Relaxed point defects in Ti4TaN4 (I4/m)

Each is one defect in a periodic cell, named by the atoms that it adds and removes. Nearby atoms may have rearranged, and its site needn't be the most stable one. Unless it was free, the lattice is the bulk crystal's, which may come from another functional.

One interstitial C atom (CN32Ta8Ti32), relaxed in r2SCAN with the lattice free:
73
Lattice="-6.7 6.7 0 6.7 6.7 0 0 -6.7 -8.5535" pbc="T T T"
Ta 3.352 3.346 -6.511
N -1.313 -2.676 -6.417
Ti 0.683 -2.054 -6.418
N 2.675 -1.327 -6.415
Ti -2.042 -0.664 -6.411
Ti -4.648 0.676 -6.418
Ti 2.047 0.655 -6.411
N -2.67 1.318 -6.415
N 4.031 1.311 -6.417
Ti -0.678 2.045 -6.418
Ti 6.043 2.04 -6.411
N -5.375 2.668 -6.415
N 1.318 2.667 -6.417
Ta -3.348 3.346 -6.387
N -1.32 4.023 -6.415
Ti 0.662 4.651 -6.411
N 2.674 5.38 -6.417
Ti -2.047 6.015 -6.418
N 0.691 -2.036 -4.278
N -2.029 -0.693 -4.285
Ta 0.002 -0.004 -4.282
N 2.034 0.684 -4.285
Ti -2.662 1.272 -4.276
Ti 4.038 1.272 -4.287
N -0.686 2.027 -4.278
Ti -5.421 2.66 -4.276
Ti 1.279 2.66 -4.287
Ti -1.274 4.031 -4.276
Ti 5.426 4.031 -4.287
N 0.691 4.664 -4.285
Ti -4.033 5.419 -4.276
Ti 2.667 5.419 -4.287
N -2.029 6.007 -4.278
Ta 0.002 6.696 -4.282
N 2.034 7.384 -4.278
N -0.686 8.727 -4.285
Ti -0.657 2.04 -2.152
Ta 3.352 3.346 -2.176
Ti -6.038 4.651 -2.152
Ti -2.042 6.036 -2.152
Ti 2.047 7.355 -2.152
Ti 2.052 0.676 -2.145
N -2.669 1.311 -2.146
N 1.325 2.668 -2.149
Ta -3.348 3.346 -2.053
N -1.313 4.024 -2.146
N 5.38 4.023 -2.149
Ti 0.683 4.646 -2.145
N -4.026 5.38 -2.146
N 2.675 5.373 -2.149
Ti 4.653 6.015 -2.145
N -2.67 8.018 -2.149
Ti -0.678 8.745 -2.145
N 1.318 9.367 -2.146
N -0.663 2.019 -0.005
Ti 1.324 2.678 -0.005
C -3.348 3.346 -0.005
Ti -1.283 4.005 -0.005
N 0.701 4.677 -0.005
Ti -4.007 5.41 -0.005
Ti 2.685 5.374 -0.005
N -2.021 6.03 -0.005
N 4.683 5.997 -0.005
Ta -6.698 6.696 -0.005
Ta 0.002 6.696 -0.005
N -4.679 7.394 -0.005
N 2.026 7.361 -0.005
Ti -2.68 8.017 -0.005
Ti 4.012 7.981 -0.005
N -0.696 8.715 -0.005
Ti 1.288 9.386 -0.005
Ti -1.319 10.713 -0.005
N 0.668 11.372 -0.005
